Relaxed structures from a DFT study of B on Si's site next to B on Si's site in SiO2 (P3221)

They can include metastable forms, forms that only their symmetry keeps from distorting, and reference structures, such as a clean host or a free molecule. Many lattices were held, and may come from another functional. Learned potentials proposed many of the starting structures, and made any amorphous part.

A supercell with the defect (2 B, 48 O and 22 Si atoms, charge -1, net moment 1 μB), relaxed in r2SCAN:
72
Lattice="0 -8.5203 -5.416 0 8.5203 -5.416 9.8384 0 -5.416" pbc="T T T"
O 8.084 0.753 -13.92
O 8.647 3.049 -13.481
O 6.36 -1.15 -13.303
Si 9.579 4.149 -12.78
Si 7.254 0.084 -12.744
Si 9.665 -4.228 -12.619
O 8.752 -3.053 -11.989
O 6.241 1.115 -12.013
O 8.679 5.261 -12.01
O 8.236 -0.511 -11.583
O 3.24 -0.648 -11.518
O 5.734 3.647 -11.53
Si 8.7 -1.879 -10.875
Si 6.166 2.242 -10.868
Si 8.691 6.397 -10.859
Si 3.806 -1.992 -10.829
O 7.6 2.443 -10.16
O 7.575 -5.983 -10.133
O 5.221 -1.629 -10.149
O 2.517 2.469 -9.986
O 9.803 -6.783 -9.765
O 5.073 1.795 -9.768
O 2.803 -2.514 -9.669
O 7.698 -2.282 -9.667
O 7.71 5.931 -9.661
B 8.576 -6.543 -9.047
Si 1.333 -2.305 -9.044
Si 6.246 -2.086 -8.989
Si 3.686 2.009 -8.977
Si 8.655 2.039 -9.008
Si 6.273 6.179 -8.969
O 0.821 -3.664 -8.35
O 5.769 -3.485 -8.345
O 3.285 0.595 -8.305
O 8.221 0.669 -8.286
O 5.828 4.808 -8.246
O 3.914 -5.335 -7.998
O 1.391 -1.167 -7.899
O 8.701 3.206 -7.895
O 6.267 -0.963 -7.823
O 3.876 3.116 -7.822
Si 4.816 -4.224 -7.274
Si 2.327 -0.064 -7.187
Si 7.279 0.085 -7.099
Si 4.883 4.155 -7.089
O 3.816 -3.168 -6.571
O 1.362 -7.387 -6.523
O 1.355 1.027 -6.522
O 3.964 5.362 -6.508
O 6.482 1.247 -6.355
O 0.74 3.531 -6.236
O 8.214 -0.726 -6.069
O 0.727 -4.886 -6.044
O 3.261 -0.692 -6.026
O 5.722 3.48 -5.914
Si 1.286 2.234 -5.454
Si 3.768 -2.08 -5.379
Si 1.111 -6.294 -5.341
B 6.172 2.231 -5.341
O 0.335 -1.678 -4.826
O 2.75 2.498 -4.828
O 0.332 6.619 -4.829
O 5.223 -1.912 -4.713
O 5.273 1.721 -4.336
O 0.272 1.834 -4.258
O 2.736 -2.557 -4.234
Si 3.833 2.018 -3.708
Si 1.272 -2.24 -3.631
O 0.668 -3.604 -3.036
O 3.242 0.695 -2.963
O 1.378 -1.106 -2.485
Si 2.308 0.038 -1.817

A supercell with the defect (2 B, 48 O and 22 Si atoms, charge -1, net moment 1 μB), relaxed in HSE06:
72
Lattice="0 -8.5203 -5.416 0 8.5203 -5.416 9.8384 0 -5.416" pbc="T T T"
O 8.102 0.77 -13.901
O 8.665 3.063 -13.494
O 6.368 -1.133 -13.321
Si 9.591 4.148 -12.777
Si 7.265 0.085 -12.744
Si 9.673 -4.229 -12.619
O 8.762 -3.066 -11.975
O 6.254 1.105 -12.002
O 8.69 5.247 -11.998
O 8.24 -0.528 -11.592
O 3.252 -0.662 -11.532
O 5.74 3.633 -11.54
Si 8.696 -1.888 -10.872
Si 6.161 2.234 -10.867
Si 8.683 6.391 -10.861
Si 3.801 -2.001 -10.83
O 7.56 -5.986 -10.124
O 5.205 -1.637 -10.138
O 7.581 2.44 -10.142
O 2.504 2.472 -9.973
O 9.792 -6.782 -9.778
O 5.054 1.792 -9.786
O 2.784 -2.513 -9.684
O 7.682 -2.286 -9.679
O 7.694 5.93 -9.674
B 8.592 -6.536 -9.035
Si 1.325 -2.296 -9.046
Si 6.241 -2.082 -8.989
Si 3.682 2.016 -8.979
Si 8.65 2.045 -9.005
Si 6.268 6.188 -8.971
O 0.824 -3.647 -8.339
O 5.776 -3.472 -8.329
O 3.288 0.613 -8.293
O 8.228 0.682 -8.272
O 5.836 4.827 -8.23
O 3.93 -5.327 -8.012
O 1.399 -1.152 -7.913
O 8.709 3.218 -7.905
O 6.274 -0.95 -7.84
O 3.888 3.13 -7.841
Si 4.825 -4.226 -7.273
Si 2.334 -0.061 -7.187
Si 7.279 0.087 -7.1
Si 4.889 4.156 -7.092
O 3.822 -3.185 -6.56
O 1.376 -7.4 -6.506
O 1.365 1.016 -6.507
O 3.97 5.349 -6.497
O 6.484 1.235 -6.349
O 0.749 3.519 -6.244
O 0.734 -4.902 -6.057
O 8.209 -0.742 -6.083
O 3.267 -0.708 -6.042
O 5.723 3.462 -5.929
Si 1.282 2.228 -5.451
Si 3.763 -2.089 -5.381
B 6.154 2.216 -5.356
Si 1.11 -6.3 -5.34
O 0.319 -1.678 -4.809
O 2.736 2.498 -4.815
O 0.313 6.623 -4.816
O 5.206 -1.916 -4.701
O 5.256 1.717 -4.356
O 0.255 1.837 -4.269
O 2.721 -2.555 -4.245
Si 3.831 2.023 -3.71
Si 1.27 -2.232 -3.628
O 0.678 -3.59 -3.017
O 3.249 0.71 -2.95
O 1.39 -1.093 -2.494
Si 2.32 0.039 -1.815

A supercell with the defect (2 B, 48 O and 22 Si atoms, charge -1, net moment 1 μB), relaxed in PBEsol:
72
Lattice="0 -8.5203 -5.416 0 8.5203 -5.416 9.8384 0 -5.416" pbc="T T T"
O 8.056 0.741 -13.948
O 8.615 3.031 -13.471
O 6.341 -1.172 -13.277
Si 9.559 4.149 -12.789
Si 7.237 0.085 -12.749
Si 9.659 -4.224 -12.622
O 8.74 -3.035 -12.01
O 6.212 1.121 -12.024
O 8.654 5.273 -12.027
O 8.236 -0.483 -11.575
O 3.24 -0.627 -11.506
O 5.732 3.669 -11.514
Si 8.706 -1.864 -10.88
Si 6.167 2.249 -10.867
Si 8.697 6.401 -10.857
Si 3.817 -1.981 -10.831
O 5.243 -1.605 -10.162
O 7.62 2.45 -10.181
O 7.579 -5.977 -10.131
O 2.515 2.473 -9.978
O 9.787 -6.783 -9.766
O 2.829 -2.522 -9.655
O 7.721 -2.28 -9.652
O 5.087 1.792 -9.748
O 7.735 5.921 -9.64
B 8.521 -6.537 -9.086
Si 1.343 -2.315 -9.049
Si 6.254 -2.085 -8.987
Si 3.687 2 -8.964
Si 8.661 2.035 -9.008
Si 6.279 6.162 -8.963
O 0.82 -3.689 -8.375
O 5.77 -3.497 -8.361
O 3.291 0.566 -8.315
O 8.224 0.649 -8.302
O 5.836 4.773 -8.257
O 3.9 -5.347 -7.986
O 1.377 -1.185 -7.883
O 8.683 3.196 -7.878
O 6.255 -0.97 -7.801
O 3.863 3.098 -7.789
Si 4.81 -4.222 -7.277
Si 2.322 -0.071 -7.182
Si 7.28 0.088 -7.095
Si 4.889 4.147 -7.075
O 3.797 -3.156 -6.588
O 1.348 -7.371 -6.54
O 1.338 1.035 -6.541
O 3.965 5.376 -6.525
O 6.482 1.27 -6.363
O 0.727 3.544 -6.234
O 0.734 -4.858 -6.032
O 3.258 -0.675 -6
O 8.222 -0.705 -6.047
O 5.729 3.497 -5.878
Si 1.291 2.24 -5.458
Si 3.772 -2.08 -5.374
Si 1.104 -6.283 -5.342
B 6.217 2.249 -5.309
O 2.771 2.511 -4.851
O 0.358 6.621 -4.852
O 0.357 -1.66 -4.846
O 5.242 -1.915 -4.724
O 5.299 1.708 -4.32
O 2.751 -2.575 -4.214
O 0.295 1.831 -4.24
Si 3.842 2.012 -3.714
Si 1.271 -2.245 -3.635
O 0.65 -3.622 -3.063
O 3.236 0.677 -2.987
O 1.36 -1.12 -2.468
Si 2.3 0.04 -1.821

A supercell with the defect (2 B, 48 O and 22 Si atoms, charge -1, net moment 1 μB), relaxed in RPBE:
72
Lattice="0 -8.5203 -5.416 0 8.5203 -5.416 9.8384 0 -5.416" pbc="T T T"
O 8.088 0.715 -13.951
O 8.603 3.03 -13.454
O 6.325 -1.166 -13.273
Si 9.555 4.155 -12.779
Si 7.242 0.085 -12.746
Si 9.655 -4.232 -12.621
O 8.64 5.304 -12.052
O 8.722 -3.041 -12.015
O 6.215 1.144 -12.041
O 8.229 -0.481 -11.552
O 3.242 -0.607 -11.489
O 5.709 3.686 -11.48
Si 8.704 -1.875 -10.87
Si 6.183 2.258 -10.862
Si 8.695 6.425 -10.864
Si 3.813 -1.98 -10.832
O 7.61 -5.982 -10.151
O 5.257 -1.62 -10.178
O 7.655 2.478 -10.205
O 2.578 2.487 -10.028
O 0.009 1.739 -9.727
O 5.14 1.766 -9.713
O 2.833 -2.529 -9.644
O 7.73 -2.312 -9.632
O 7.744 5.925 -9.637
B 8.559 -6.55 -9.072
Si 1.335 -2.315 -9.051
Si 6.248 -2.113 -8.984
Si 3.71 1.989 -8.972
Si 8.665 2.021 -9.011
Si 6.277 6.172 -8.973
O 0.805 -3.702 -8.394
O 5.757 -3.536 -8.372
O 3.281 0.549 -8.344
O 8.189 0.626 -8.335
O 5.822 4.773 -8.28
O 3.868 -5.371 -7.949
O 1.351 -1.188 -7.873
O 8.68 3.166 -7.855
O 6.228 -1.001 -7.785
O 3.857 3.081 -7.778
Si 4.788 -4.229 -7.264
Si 2.306 -0.061 -7.192
Si 7.25 0.087 -7.104
Si 4.879 4.154 -7.081
O 1.336 -7.359 -6.56
O 3.775 -3.139 -6.6
O 1.324 1.066 -6.569
O 3.933 5.382 -6.545
O 6.441 1.282 -6.394
O 0.709 3.574 -6.19
O 0.746 -4.838 -6.021
O 8.212 -0.669 -6.036
O 3.247 -0.647 -5.993
O 5.737 3.532 -5.872
Si 1.289 2.248 -5.451
Si 3.771 -2.06 -5.379
Si 1.133 -6.273 -5.343
B 6.208 2.26 -5.321
O 2.778 2.524 -4.854
O 0.366 6.643 -4.868
O 0.365 -1.67 -4.845
O 5.256 -1.884 -4.749
O 5.307 1.72 -4.308
O 2.773 -2.572 -4.198
O 0.312 1.798 -4.223
Si 3.839 2.006 -3.707
Si 1.28 -2.258 -3.627
O 0.672 -3.651 -3.063
O 3.238 0.646 -3.006
O 1.344 -1.136 -2.446
Si 2.295 0.036 -1.821
